Relaxed structures: Fm-3m Pd(111) on Pnna SnWO4(010)

4 cells of Pd(111) on 1 of SnWO4(010), with [1-21] along [001]; the film is strained by +4.3% and +0.9% in the plane and −2.3% along its normal. The learned potential PET-MAD placed the film on the substrate, for up to three pairs of terminations. DFT then relaxed up to 6 Å on each side of the interface, with the rest of the substrate held and the rest of the film rigid, and the same atoms of each slab alone.

The interface (O32Pd24Sn8W8), relaxed in r2SCAN+rVV10:
72
Lattice="4.9797 0 0 0 5.5638 0 0 0 50.4" pbc="T T F"
Sn 3.763 3.904 7.5
O 4.376 2.086 8.349
O 0.465 4.723 8.397
O 2.748 3.66 9.438
O 2.319 0.748 9.481
W 3.699 1.724 10.014
W 1.234 4.558 10.056
O 4.814 0.427 10.591
O 0.26 3.183 10.623
O 2.979 2.248 11.684
O 1.988 5.019 11.747
Sn 1.387 1.391 12.915
Sn 3.593 4.173 12.915
O 2.982 0.553 14.131
O 1.998 3.335 14.131
O 0.001 2.081 15.274
O 4.978 4.863 15.274
W 3.735 0.894 15.832
W 1.245 3.675 15.832
O 2.489 2.081 16.389
O 2.491 4.863 16.389
O 4.487 0.553 17.532
O 0.492 3.335 17.532
Sn 1.103 1.391 18.748
Sn 3.877 4.173 18.748
O 4.487 2.229 19.965
O 0.492 5.011 19.965
O 2.489 0.701 21.108
O 2.491 3.483 21.108
W 3.735 1.888 21.665
W 1.245 4.67 21.665
O 0.001 0.701 22.223
O 4.978 3.483 22.223
O 2.982 2.229 23.365
O 1.998 5.011 23.365
Sn 1.387 1.391 24.582
Sn 3.593 4.173 24.582
O 2.972 0.535 25.775
O 2.03 3.289 25.845
O 4.729 2.36 26.87
O 0.146 5.118 26.855
W 3.748 0.998 27.45
W 1.272 3.851 27.476
O 2.276 1.938 28.136
O 2.62 4.848 28.06
O 4.605 0.764 29.059
O 0.533 3.466 29.11
Sn 1.176 1.719 30
Pd 2.115 0.274 31.954
Pd 2.134 3.1 32.02
Pd 4.593 4.465 31.957
Pd 4.532 1.684 32.069
Pd 0.493 0.292 34.208
Pd 2.952 1.695 34.243
Pd 0.476 3.092 34.214
Pd 2.986 4.493 34.175
Pd 3.849 0.304 36.387
Pd 1.338 1.697 36.388
Pd 3.847 3.095 36.391
Pd 1.377 4.478 36.376
Pd 2.233 0.307 38.552
Pd 4.723 1.698 38.552
Pd 2.233 3.089 38.552
Pd 4.723 4.48 38.552
Pd 0.604 0.308 40.714
Pd 3.094 1.699 40.714
Pd 0.604 3.09 40.714
Pd 3.094 4.481 40.714
Pd 3.953 0.309 42.908
Pd 1.464 1.7 42.908
Pd 3.953 3.091 42.908
Pd 1.464 4.482 42.908

The strained slab of Fm-3m Pd(111) alone (Pd24), relaxed in r2SCAN+rVV10:
24
Lattice="4.9797 0 0 0 5.5638 0 0 0 24" pbc="T T F"
Pd 2.086 0.303 6.557
Pd 4.575 1.693 6.557
Pd 2.086 3.082 6.557
Pd 4.581 4.474 6.557
Pd 0.471 0.301 8.753
Pd 2.962 1.692 8.753
Pd 0.473 3.083 8.753
Pd 2.963 4.474 8.751
Pd 3.833 0.299 10.919
Pd 1.343 1.69 10.919
Pd 3.833 3.081 10.919
Pd 1.344 4.472 10.919
Pd 2.209 0.298 13.088
Pd 4.699 1.689 13.088
Pd 2.209 3.08 13.088
Pd 4.699 4.471 13.088
Pd 0.58 0.299 15.249
Pd 3.07 1.69 15.249
Pd 0.58 3.081 15.249
Pd 3.07 4.472 15.249
Pd 3.929 0.3 17.443
Pd 1.44 1.691 17.443
Pd 3.929 3.082 17.443
Pd 1.44 4.473 17.443
